Relaxed surfaces of CaZnGe2O6 (C2/c)

Miller indices refer to the conventional cell with roughly a = 10.2 Å, b = 9.0 Å, c = 5.4 Å, beta = 105.2°. A slab's termination, or an adsorbate's site, needn't be the most stable one. Unless it was free, the lattice is the bulk crystal's, which may come from another functional.

A (010) slab with H added as an adsorbate (4 Ca, 8 Ge, 1 H, 24 O and 4 Zn atoms), relaxed in r2SCAN with the first 23 atoms held:
41
Lattice="5.4343 0 0 2.6766 9.8137 0 0 0 24.2094" pbc="T T F"
O 5.13 1.443 6.263
O 5.698 8.371 6.263
Ca 1.359 0 6.74
Ge 4.447 2.176 7.619
Ge 6.381 7.637 7.619
O 4.297 3.893 7.854
O 6.531 5.921 7.854
O 2.802 1.479 8.082
Zn 2.697 4.907 8.13
O 2.592 8.335 8.082
O 5.517 1.46 8.957
O 5.311 8.353 8.957
Ge 1.704 2.046 9.428
Zn 5.414 4.907 9.439
Ge 3.69 7.767 9.428
O 1.705 3.783 9.48
O 3.689 6.031 9.48
Ca 4.076 0 10.301
O 2.245 1.241 10.834
O 3.148 8.572 10.834
O 4.527 3.665 10.876
O 6.301 6.148 10.876
Ca 2.697 4.907 11.408
O 5.761 8.721 12.249
O 5.068 1.093 12.261
Ge 5.095 2.832 12.257
Ge 5.737 6.979 12.259
Zn 4.024 9.784 12.268
O 4.157 6.328 12.843
O 1.239 3.485 12.869
O 4.019 3.421 13.633
O 6.812 6.391 13.62
Zn 6.757 9.789 13.664
O 2.45 1.008 14.011
O 2.948 8.768 13.97
Ge 2.402 2.732 14.071
Ge 3.012 7.037 14.135
Ca 5.356 4.984 14.777
O 1.901 3.753 15.493
O 3.491 6.027 15.458
H 2.523 4.536 15.573

A (010) slab (4 Ca, 8 Ge, 24 O and 4 Zn atoms), relaxed in r2SCAN with the first 23 atoms held:
40
Lattice="5.4343 0 0 2.6766 9.8137 0 0 0 24.2094" pbc="T T F"
O 5.13 1.443 6.263
O 5.698 8.371 6.263
Ca 1.359 0 6.74
Ge 4.447 2.176 7.619
Ge 6.381 7.637 7.619
O 4.297 3.893 7.854
O 6.531 5.921 7.854
O 2.802 1.479 8.082
Zn 2.697 4.907 8.13
O 2.592 8.335 8.082
O 5.517 1.46 8.957
O 5.311 8.353 8.957
Ge 1.704 2.046 9.428
Zn 5.414 4.907 9.439
Ge 3.69 7.767 9.428
O 1.705 3.783 9.48
O 3.689 6.031 9.48
Ca 4.076 0 10.301
O 2.245 1.241 10.834
O 3.148 8.572 10.834
O 4.527 3.665 10.876
O 6.301 6.148 10.876
Ca 2.697 4.907 11.408
O 5.068 1.126 12.233
O 5.762 8.687 12.232
Ge 5.068 2.862 12.283
Ge 5.759 6.951 12.282
Zn 4.036 9.812 12.272
O 4.133 6.371 12.746
O 1.257 3.446 12.751
O 3.968 3.432 13.629
O 6.856 6.38 13.63
Zn 6.753 9.813 13.577
O 2.476 1.012 13.852
O 2.916 8.797 13.858
Ge 2.323 2.727 14.087
Ge 3.069 7.082 14.088
Ca 5.42 4.907 14.975
O 1.625 3.444 15.445
O 3.762 6.355 15.444

A (010) slab (4 Ca, 8 Ge, 24 O and 4 Zn atoms), relaxed in HSE06+D4 with the first 23 atoms held:
40
Lattice="5.4343 0 0 2.6766 9.8137 0 0 0 24.2094" pbc="T T F"
O 5.13 1.443 6.263
O 5.698 8.371 6.263
Ca 1.359 0 6.74
Ge 4.447 2.176 7.619
Ge 6.381 7.637 7.619
O 4.297 3.893 7.854
O 6.531 5.921 7.854
O 2.802 1.479 8.082
Zn 2.697 4.907 8.13
O 2.592 8.335 8.082
O 5.517 1.46 8.957
O 5.311 8.353 8.957
Ge 1.704 2.046 9.428
Zn 5.414 4.907 9.439
Ge 3.69 7.767 9.428
O 1.705 3.783 9.48
O 3.689 6.031 9.48
Ca 4.076 0 10.301
O 2.245 1.241 10.834
O 3.148 8.572 10.834
O 4.527 3.665 10.876
O 6.301 6.148 10.876
Ca 2.697 4.907 11.408
O 5.067 1.128 12.216
O 5.761 8.685 12.216
Zn 1.359 0 12.264
Ge 5.073 2.858 12.27
Ge 5.755 6.955 12.27
O 1.26 3.44 12.733
O 4.134 6.374 12.733
Zn 4.076 0 13.564
O 3.977 3.419 13.612
O 6.851 6.394 13.612
O 2.477 1.023 13.85
O 2.916 8.791 13.85
Ge 2.329 2.734 14.066
Ge 3.065 7.079 14.066
Ca 5.414 4.907 14.953
O 1.637 3.47 15.412
O 3.757 6.344 15.412

A (010) slab with H added as an adsorbate (4 Ca, 8 Ge, 1 H, 24 O and 4 Zn atoms), relaxed in HSE06+D4 with the first 23 atoms held:
41
Lattice="5.4343 0 0 2.6766 9.8137 0 0 0 24.2094" pbc="T T F"
O 5.13 1.443 6.263
O 5.698 8.371 6.263
Ca 1.359 0 6.74
Ge 4.447 2.176 7.619
Ge 6.381 7.637 7.619
O 4.297 3.893 7.854
O 6.531 5.921 7.854
O 2.802 1.479 8.082
Zn 2.697 4.907 8.13
O 2.592 8.335 8.082
O 5.517 1.46 8.957
O 5.311 8.353 8.957
Ge 1.704 2.046 9.428
Zn 5.414 4.907 9.439
Ge 3.69 7.767 9.428
O 1.705 3.783 9.48
O 3.689 6.031 9.48
Ca 4.076 0 10.301
O 2.245 1.241 10.834
O 3.148 8.572 10.834
O 4.527 3.665 10.876
O 6.301 6.148 10.876
Ca 2.697 4.907 11.408
O 5.067 1.102 12.231
Ge 5.727 6.981 12.248
O 5.759 8.712 12.245
Zn 1.369 0.032 12.264
Ge 5.095 2.836 12.251
O 1.243 3.482 12.821
O 4.145 6.335 12.847
Zn 4.07 0.028 13.646
O 4.023 3.418 13.606
O 6.8 6.398 13.619
O 2.45 1.059 13.956
Ge 2.983 7.078 14.046
O 2.938 8.795 13.999
Ge 2.385 2.784 14.114
Ca 5.471 4.827 14.765
O 1.893 3.787 15.427
O 3.498 6.068 15.465
H 2.876 5.296 15.567
